Relaxed structures: Fd-3m Mg2GeO4(111) on P-3m1 Mg3Nb6O11(0001)

2 cells of Mg2GeO4(111) on 2 of Mg3Nb6O11(0001), with [1-10] along [2-1-10]; the film is strained by +3.8% and +3.8% in the plane and −1.9% along its normal. The learned potential PET-MAD placed the film on the substrate, for up to three pairs of terminations. DFT then relaxed up to 6 Å on each side of the interface, with the rest of the substrate held and the rest of the film rigid, and the same atoms of each slab alone.

The interface (16 Ge, 50 Mg, 36 Nb and 130 O atoms), relaxed in r2SCAN+rVV10:
232
Lattice="-3.0156 5.2232 0 -9.0469 -5.2232 0 0 0 53.76" pbc="T T F"
Mg -12.016 0.022 6.572
Mg -9.067 -1.753 7.445
Mg -2.986 -1.723 7.535
O -9.043 -3.623 7.828
O -10.672 -0.798 7.83
O -1.354 -0.783 7.789
O -4.574 -0.831 7.938
O -6.021 1.678 7.937
O -7.508 -0.852 7.956
O -6.053 -3.491 8.125
O -2.987 1.759 8.136
Nb -6.027 -1.61 9.114
Nb -7.424 0.807 9.109
Nb -4.634 0.807 9.118
Nb -7.636 -4.408 9.195
Nb -1.395 0.807 9.183
Nb -3.012 3.61 9.185
O -10.53 -2.596 10.293
O -7.555 -2.606 10.309
O -4.519 -2.609 10.309
O -9.052 -0.014 10.309
O -3.011 -0.018 10.297
O -4.536 2.626 10.297
Nb -7.417 -0.801 11.444
Nb -4.642 -0.808 11.443
Nb -6.032 1.604 11.443
Nb -9.042 -3.614 11.458
Nb -10.667 -0.803 11.457
Nb -4.411 4.417 11.456
O -9.047 -1.741 12.639
O -3.016 -1.741 12.639
O -7.634 -4.408 12.747
O -6.031 -1.631 12.747
O -7.444 0.816 12.747
O -4.619 0.816 12.747
O -1.413 0.816 12.747
O -3.016 3.592 12.747
Mg -6.031 -3.482 13.464
Mg -3.016 1.741 13.464
Mg -6.031 0 14.031
Mg 0 0 14.031
Mg -9.047 -1.741 14.598
Mg -3.016 -1.741 14.598
O -9.047 -3.592 15.316
O -10.65 -0.815 15.316
O -7.444 -0.815 15.316
O -4.619 -0.815 15.316
O -1.412 -0.816 15.316
O -6.031 1.631 15.316
O -6.031 -3.482 15.424
O -3.016 1.741 15.424
Nb -7.649 -4.416 16.613
Nb -6.031 -1.614 16.613
Nb -7.429 0.807 16.613
Nb -4.634 0.807 16.613
Nb -1.397 0.807 16.613
Nb -3.016 3.61 16.613
O -7.539 -2.612 17.754
O -4.523 -2.612 17.754
O -9.047 0 17.754
O -3.016 0 17.754
O -4.523 2.612 17.754
O -1.508 2.612 17.754
Nb -9.047 -3.609 18.895
Nb -10.665 -0.807 18.895
Nb -7.429 -0.807 18.895
Nb -4.634 -0.807 18.895
Nb -1.397 -0.807 18.895
Nb -6.031 1.614 18.895
O -9.047 -1.741 20.084
O -3.016 -1.741 20.084
O -7.634 -4.408 20.192
O -6.031 -1.631 20.192
O -7.444 0.816 20.192
O -4.619 0.816 20.192
O -1.413 0.816 20.192
O -3.016 3.592 20.192
Mg -6.031 -3.482 20.91
Mg -3.016 1.741 20.91
Mg -6.031 0 21.477
Mg 0 0 21.477
Mg -9.047 -1.741 22.043
Mg -3.016 -1.741 22.043
O -9.047 -3.592 22.761
O -10.65 -0.815 22.761
O -7.444 -0.815 22.761
O -4.619 -0.815 22.761
O -1.412 -0.816 22.761
O -6.031 1.631 22.761
O -6.031 -3.482 22.869
O -3.016 1.741 22.869
Nb -6.031 -1.612 24.059
Nb -10.664 0.806 24.057
Nb -7.43 0.806 24.058
Nb -4.632 0.806 24.057
Nb -1.399 0.806 24.058
Nb -3.016 3.611 24.059
O -7.536 -2.611 25.201
O -4.527 -2.611 25.202
O -9.047 0.006 25.207
O -3.016 0.006 25.207
O -4.52 2.612 25.201
O -1.511 2.612 25.202
Nb -9.047 -3.611 26.33
Nb -10.673 -0.802 26.348
Nb -7.421 -0.802 26.348
Nb -4.641 -0.802 26.348
Nb -1.39 -0.802 26.348
Nb -6.031 1.613 26.33
O -9.047 -1.749 27.498
O -6.031 3.474 27.498
O -7.655 -4.406 27.65
O -6.031 -1.621 27.628
O -4.639 0.817 27.65
O -3.016 3.603 27.628
O -7.423 0.817 27.65
O -1.392 0.817 27.65
Mg -9.047 1.735 28.259
Mg -3.015 1.735 28.259
Mg -9.047 -5.126 29.069
Mg -6.031 0.097 29.069
Mg -9.047 -1.938 29.413
Mg -6.031 3.285 29.413
O -6.03 -3.474 30.207
O -10.661 -0.996 30.211
O -7.432 -0.995 30.213
O -4.63 -0.996 30.212
O -3.015 1.75 30.206
O -4.417 4.227 30.212
O -9.047 -3.609 30.331
O -6.031 1.614 30.331
Ge -6.031 -1.886 30.924
Ge -3.015 3.337 30.924
Mg -9.045 0.081 31.301
Mg -3.014 0.081 31.301
Ge -9.045 -3.582 32.077
Ge -6.029 1.641 32.077
O -9.047 -1.838 32.557
O -10.555 0.789 32.604
O -7.534 0.791 32.609
O -4.524 0.789 32.603
O -1.503 0.792 32.609
O -6.031 3.386 32.556
O -6.032 -1.845 32.684
O -3.016 3.378 32.684
Mg -10.533 -0.957 33.765
Mg -7.56 -0.961 33.765
Mg -4.502 -0.957 33.765
Mg -9.049 1.634 33.807
Mg -3.018 1.634 33.807
Mg -4.544 4.263 33.765
O -7.578 -2.727 34.942
O -9.042 -0.09 34.917
O -3.011 -0.089 34.917
O -4.562 2.496 34.942
O -6.022 -0.079 34.955
O -7.521 2.519 34.955
O -1.49 2.519 34.955
O -3.006 5.144 34.955
Ge -9.056 -3.581 35.515
Ge -6.041 1.642 35.515
Mg -6.035 -1.836 36.113
Mg -3.02 3.387 36.113
Ge -9.045 -0.092 36.709
Ge -3.013 -0.092 36.709
O -9.059 -3.583 37.307
O -7.563 -0.966 37.269
O -10.522 -0.946 37.281
O -4.491 -0.946 37.281
O -9.062 1.63 37.269
O -6.044 1.641 37.307
O -3.031 1.63 37.269
O -4.547 4.257 37.269
Mg -7.542 -2.707 38.441
Mg -6.033 -0.096 38.441
Mg -7.543 2.516 38.441
Mg -4.527 2.516 38.441
Mg -1.512 2.516 38.441
Mg -3.018 5.128 38.441
O -9.037 -1.82 39.612
O -6.026 -1.831 39.573
O -10.537 0.778 39.612
O -7.578 0.755 39.599
O -4.506 0.778 39.612
O -1.547 0.755 39.599
O -6.022 3.403 39.612
O -3.011 3.393 39.573
Ge -9.056 -0.099 40.172
Ge -3.025 -0.099 40.172
Mg -9.051 -3.577 40.77
Mg -6.035 1.646 40.77
Ge -6.029 -1.833 41.365
Ge -3.013 3.391 41.365
O -7.506 -2.687 41.938
O -6.046 -0.111 41.926
O -7.563 2.516 41.926
O -4.491 2.536 41.938
O -1.532 2.516 41.926
O -3.031 5.112 41.926
O -9.059 -0.1 41.964
O -3.028 -0.1 41.964
Mg -1.515 0.703 43.133
Mg -4.516 0.791 43.062
Mg -6.043 3.419 43.126
Mg -9.02 -1.819 43.158
Mg -10.538 0.754 43.159
Mg -7.592 0.798 43.156
O -10.597 -1.052 44.222
O -4.484 -0.849 44.215
O -3.022 1.519 44.234
O -4.492 4.168 44.198
O -6.035 -3.429 44.269
O -7.534 -0.911 44.289
O -6.09 1.679 44.26
O -9.066 -3.627 44.352
Ge -5.974 -1.654 44.606
Ge -3.07 3.243 44.595
Mg -3.3 0.132 45.844
Ge -9.119 -3.783 46.14
Ge -6.044 1.808 46.057
Mg -10.278 -1.028 46.184
Mg -9.022 1.581 46.261
O -2.813 3.236 46.332
O -5.907 -1.779 46.37
O -3.108 -1.742 46.595
O -1.402 0.486 46.732
O -10.626 0.721 46.735
O -8.925 -2.149 46.836
O -7.39 0.89 46.799
O -4.594 1.252 46.771
Mg -7.431 -0.972 46.963
Mg -4.361 3.77 47.193

The strained slab of Fd-3m Mg2GeO4(111) alone (16 Ge, 32 Mg and 64 O atoms), relaxed in r2SCAN+rVV10:
112
Lattice="-3.0156 5.2232 0 -9.0469 -5.2232 0 0 0 30.72" pbc="T T F"
Mg -8.798 -2.125 6.591
O -4.727 -1.004 7.045
O -4.325 4.054 7.046
O -6.299 -3.322 7.088
O -10.4 -1.135 7.105
O -2.947 1.75 7.062
O -7.575 -0.864 7.235
Mg -6.098 3.397 7.316
Mg -4.526 0.794 7.433
O -8.985 -3.745 7.469
O -6.207 1.571 7.498
Mg -1.562 0.605 7.588
Ge -2.82 3.396 7.72
Ge -6.168 -1.771 7.771
Mg -9.066 0.253 8.043
Ge -8.876 -3.56 9.22
Ge -6.208 1.608 9.266
O -4.613 0.826 9.526
O -6.075 3.376 9.495
O -2.97 3.388 9.511
O -8.998 -1.87 9.624
O -6.04 -1.783 9.585
O -10.452 0.738 9.61
O -1.396 0.794 9.569
O -7.674 0.765 9.652
Mg -10.498 -0.977 10.709
Mg -7.568 -0.956 10.722
Mg -4.512 -0.922 10.661
Mg -2.999 1.625 10.664
Mg -4.542 4.262 10.663
Mg -9.069 1.654 10.772
O -7.576 -2.718 11.887
O -9.04 -0.08 11.862
O -6.019 -0.07 11.9
O -3.008 -0.08 11.862
O -7.519 2.528 11.9
O -4.56 2.505 11.887
O -1.488 2.528 11.9
O -3.004 5.153 11.9
Ge -9.054 -3.572 12.46
Ge -6.038 1.651 12.46
Mg -6.033 -1.827 13.058
Mg -3.017 3.396 13.058
Ge -9.042 -0.082 13.654
Ge -3.011 -0.082 13.654
O -7.56 -0.957 14.214
O -10.52 -0.937 14.226
O -4.488 -0.937 14.226
O -9.06 1.639 14.214
O -3.029 1.639 14.214
O -4.545 4.266 14.214
O -9.057 -3.573 14.253
O -6.041 1.65 14.253
Mg -7.54 -2.698 15.386
Mg -6.031 -0.086 15.386
Mg -7.541 2.525 15.386
Mg -4.524 2.525 15.386
Mg -1.51 2.525 15.386
Mg -3.015 5.137 15.386
O -6.024 -1.821 16.518
O -7.576 0.764 16.544
O -1.544 0.764 16.544
O -3.008 3.402 16.518
O -9.035 -1.811 16.557
O -10.535 0.787 16.557
O -4.503 0.787 16.557
O -6.019 3.412 16.557
Ge -9.054 -0.09 17.117
Ge -3.023 -0.09 17.117
Mg -9.049 -3.568 17.715
Mg -6.033 1.655 17.715
Ge -6.027 -1.824 18.311
Ge -3.011 3.4 18.311
O -7.504 -2.678 18.883
O -9.057 -0.091 18.909
O -6.044 -0.102 18.871
O -3.026 -0.091 18.909
O -7.56 2.525 18.871
O -4.489 2.545 18.883
O -1.529 2.525 18.871
O -3.029 5.121 18.871
Mg -4.513 0.8 20.008
Mg -9.017 -1.81 20.103
Mg -1.513 0.712 20.078
Mg -10.535 0.763 20.104
Mg -7.589 0.807 20.101
Mg -6.041 3.428 20.071
O -4.49 4.177 21.144
O -6.032 -3.419 21.214
O -10.595 -1.043 21.167
O -7.532 -0.901 21.234
O -4.482 -0.84 21.161
O -3.019 1.528 21.179
O -6.088 1.688 21.205
O -9.064 -3.618 21.297
Ge -3.068 3.252 21.54
Ge -5.972 -1.645 21.551
Mg -3.298 0.141 22.789
Ge -6.042 1.817 23.003
Ge -9.117 -3.774 23.085
Mg -10.276 -1.019 23.129
Mg -9.02 1.59 23.206
O -5.905 -1.77 23.315
O -2.811 3.245 23.277
O -3.106 -1.733 23.54
O -1.399 0.495 23.677
O -10.623 0.73 23.68
O -7.387 0.899 23.744
O -4.592 1.261 23.716
O -8.923 -2.14 23.781
Mg -7.429 -0.962 23.909
Mg -4.359 3.779 24.138
